Relaxed crystal structures

Cs6Zn2O5 (Cm), relaxed in r2SCAN+rVV10:
{"group": "Cm", "cell": {"a": 7.377, "b": 12.249, "c": 7.202, "beta": 95.53}, "sites": [["Cs", "2a", 0, 0, 0], ["Cs", "2a", 0.2884, 0, 0.6247], ["Cs", "4b", 0.1367, 0.2618, 0.3184], ["Cs", "4b", 0.138, 0.2883, 0.8154], ["Zn", "2a", 0.4357, 0, 0.1424], ["Zn", "2a", 0.8315, 0, 0.5099], ["O", "2a", 0.5989, 0, 0.3661], ["O", "4b", 0.3397, 0.1314, 0.0405], ["O", "4b", 0.4405, 0.3676, 0.5897]]}

ZnSiO3 (C2/c), relaxed in r2SCAN+rVV10:
{"group": "C2/c", "cell": {"a": 9.709, "b": 9.111, "c": 5.264, "beta": 110.9}, "sites": [["Zn", "4e", 0, 0.895, 0.25], ["Zn", "4e", 0, 0.2375, 0.25], ["Si", "8f", 0.3029, 0.085, 0.264], ["O", "8f", 0.1232, 0.0854, 0.1457], ["O", "8f", 0.3785, 0.2411, 0.3754], ["O", "8f", 0.357, 0.0304, 0.0193]]}

ZnSi2O5 (P2/c), relaxed in r2SCAN+rVV10:
{"group": "P2/c", "cell": {"a": 7.805, "b": 5.355, "c": 11.843, "beta": 112.26}, "sites": [["Zn", "2e", 0, 0.2481, 0.25], ["Zn", "2e", 0, 0.7482, 0.25], ["Si", "4g", 0.2945, 0.5186, 0.0001], ["Si", "4g", 0.2945, 0.0194, 0.1469], ["O", "2b", 0.5, 0.5, 0], ["O", "2f", 0.5, 1.007, 0.25], ["O", "4g", 0.2641, 0.2884, 0.0793], ["O", "4g", 0.1417, 0.4987, 0.3637], ["O", "4g", 0.269, 0.7884, 0.0537], ["O", "4g", 0.1413, 0.9975, 0.2066]]}

ZnB2O4 (R-3), relaxed in r2SCAN+rVV10:
{"group": "R-3", "cell": {"a": 12.263, "c": 8.103}, "sites": [["Zn", "18f", 0.1943, 0.9835, 0.7606], ["B", "18f", 0.1997, 1.0022, 0.419], ["B", "18f", 0.1923, 0.9758, 0.0865], ["O", "18f", 0.1873, 0.1382, 0.7465], ["O", "18f", 0.36, 0.0044, 0.7499], ["O", "18f", 0.1073, 0.8865, 0.9586], ["O", "18f", 0.1252, 0.914, 0.5486]]}

Cs2ZnO2 (Ibam), relaxed in r2SCAN+rVV10:
{"group": "Ibam", "cell": {"a": 6.929, "b": 11.433, "c": 5.493}, "sites": [["Cs", "8j", 0.1685, 0.3485, 0], ["Zn", "4a", 0, 0, 0.25], ["O", "8j", 0.1535, 0.0883, 0]]}

Zn2Si5O12 (C2), relaxed in r2SCAN+rVV10:
{"group": "I2", "cell": {"a": 10.756, "b": 5.313, "c": 8.948, "beta": 91.96}, "sites": [["Zn", "2a", 0, 0.4998, 0], ["Zn", "2a", 0, 0, 0], ["Si", "2b", 0.5, 0.5059, 0], ["Si", "4c", 0.1682, 0.2275, 0.268], ["Si", "4c", 0.6697, 0.3049, 0.2602], ["O", "4c", 0.0601, 0.2501, 0.1396], ["O", "4c", 0.5638, 0.3272, 0.1272], ["O", "4c", 0.8927, 0.7491, 0.0823], ["O", "4c", 0.3935, 0.6807, 0.0713], ["O", "4c", 0.2459, 0.4877, 0.2734], ["O", "4c", 0.7391, 0.5746, 0.2782]]}

ZnB2O4 (I-4), relaxed in r2SCAN+rVV10:
{"group": "I-4", "cell": {"a": 4.193, "c": 6.55}, "sites": [["Zn", "2a", 0, 0, 0], ["B", "2b", 0, 0, 0.5], ["B", "2c", 0, 0.5, 0.25], ["O", "8g", 0.25, 0.3477, 0.1262]]}

ZnB2O4 (Pc), relaxed in r2SCAN+rVV10:
{"group": "Pn", "cell": {"a": 4.408, "b": 4.473, "c": 5.897, "beta": 90.24}, "sites": [["Zn", "2a", 0.49, 0.2013, 0.125], ["B", "2a", -0.0007, 0.8022, 0.1271], ["B", "2a", -0.0034, 0.3075, 0.3785], ["O", "2a", 0.3283, 0.7852, 0.0804], ["O", "2a", 0.3257, 0.2818, 0.4247], ["O", "2a", 0.9228, 0.1221, 0.1788], ["O", "2a", 0.9193, 0.6205, 0.3276]]}

ZnB2O4 (I-42d), relaxed in r2SCAN+rVV10:
{"group": "I-42d", "cell": {"a": 11.564, "c": 5.692}, "sites": [["Zn", "4b", 0, 0, 0.5], ["Zn", "8d", 0.0822, 0.25, 0.125], ["B", "16e", 0.1852, 0.1481, 0.6964], ["B", "8d", 0.5004, 0.25, 0.125], ["O", "16e", 0.1612, 0.0694, 0.4975], ["O", "8d", 0.2486, 0.25, 0.125], ["O", "8d", 0.9143, 0.25, 0.125], ["O", "16e", 0.0732, 0.1854, 0.7922]]}

Zn3As2O6 (Pbam), relaxed in PBEsol:
{"group": "Pbam", "cell": {"a": 6.148, "b": 14.348, "c": 7.838}, "sites": [["Zn", "4f", 0.5, 0, 0.3146], ["Zn", "8i", 0.5647, 0.2221, 0.2152], ["As", "4h", 0.9112, 0.1255, 0.5], ["As", "4g", 0.2252, 0.0976, 0], ["O", "4g", 0.6617, 0.2809, 0], ["O", "4h", 0.6668, 0.0594, 0.5], ["O", "8i", 0.8448, 0.1997, 0.3237], ["O", "8i", 0.412, 0.1043, 0.1751]]}

Zn8B12O25 (P-43m), relaxed in PBEsol:
{"group": "P-43m", "cell": {"a": 7.412}, "sites": [["Zn", "4e", 0.1512, 0.1512, 0.1512], ["Zn", "4e", 0.6417, 0.6417, 0.6417], ["B", "12h", 0.2504, 0.5, 0], ["O", "1a", 0, 0, 0], ["O", "12i", 0.1394, 0.1394, 0.4128], ["O", "12i", 0.6389, 0.6389, 0.9104]]}

Zn8B12O25 (P-43m), relaxed in r2SCAN+rVV10:
{"group": "P-43m", "cell": {"a": 7.395}, "sites": [["Zn", "4e", 0.151, 0.151, 0.151], ["Zn", "4e", 0.6414, 0.6414, 0.6414], ["B", "12h", 0.2503, 0.5, 0], ["O", "1a", 0, 0, 0], ["O", "12i", 0.1393, 0.1393, 0.4128], ["O", "12i", 0.6388, 0.6388, 0.9104]]}

Zn8B12O25 (Amm2), relaxed in r2SCAN+rVV10:
{"group": "Amm2", "cell": {"a": 10.454, "b": 10.444, "c": 7.387}, "sites": [["Zn", "4c", 0.1516, 0, 0.151], ["Zn", "4d", 0, 0.1528, 0.8493], ["Zn", "4c", 0.6399, 0, 0.6405], ["Zn", "4e", 0.5, 0.1381, 0.3601], ["B", "8f", 0.3766, 0.1252, -0.0007], ["B", "8f", 0.1265, 0.375, 0.001], ["B", "8f", 0.2529, 0.2499, 0.2502], ["O", "2a", 0, 0, -0.0004], ["O", "4c", 0.14, 0, 0.4141], ["O", "4d", 0, 0.1408, 0.5866], ["O", "8f", 0.2769, 0.137, 0.1374], ["O", "8f", 0.1393, 0.2762, 0.8612], ["O", "4c", 0.6376, 0, 0.9085], ["O", "4e", 0.5, 0.1375, 0.0912], ["O", "8f", 0.7732, 0.1353, 0.6406], ["O", "8f", 0.633, 0.2737, 0.3612]]}

Zn8B12O25 (Cm), relaxed in r2SCAN+rVV10:
{"group": "Cm", "cell": {"a": 7.362, "b": 10.606, "c": 10.486, "beta": 89.74}, "sites": [["Zn", "2a", 0.175, 0, 0.148], ["Zn", "2a", 0.0744, 0, 0.8373], ["Zn", "4b", 0.7791, 0.1442, -0.0129], ["Zn", "2a", 0.577, 0, 0.644], ["Zn", "2a", 0.5797, 0, 0.3387], ["Zn", "4b", 0.2776, 0.1543, 0.4886], ["B", "4b", -0.0712, 0.1228, 0.3613], ["B", "4b", -0.0723, 0.1243, 0.6134], ["B", "4b", 0.4215, 0.1344, 0.1142], ["B", "4b", 0.4233, 0.1242, 0.8652], ["B", "4b", 0.173, 0.2526, 0.2404], ["B", "4b", 0.1765, 0.2497, 0.7402], ["O", "2a", -0.0639, 0, -0.0075], ["O", "2a", 0.4254, 0, 0.4907], ["O", "2a", 0.3394, 0, 0.8474], ["O", "2a", 0.8415, 0, 0.6289], ["O", "2a", 0.8426, 0, 0.3472], ["O", "4b", 0.5081, 0.134, -0.0078], ["O", "4b", 0.0707, 0.1371, 0.2634], ["O", "4b", 0.0677, 0.1374, 0.7116], ["O", "4b", 0.7856, 0.2683, 0.1256], ["O", "4b", 0.785, 0.2773, 0.8545], ["O", "4b", 0.0137, 0.1385, 0.4875], ["O", "4b", 0.5666, 0.1377, 0.7685], ["O", "4b", 0.5539, 0.1365, 0.2151], ["O", "4b", 0.2873, 0.278, 0.6267], ["O", "4b", 0.2848, 0.2809, 0.3515]]}
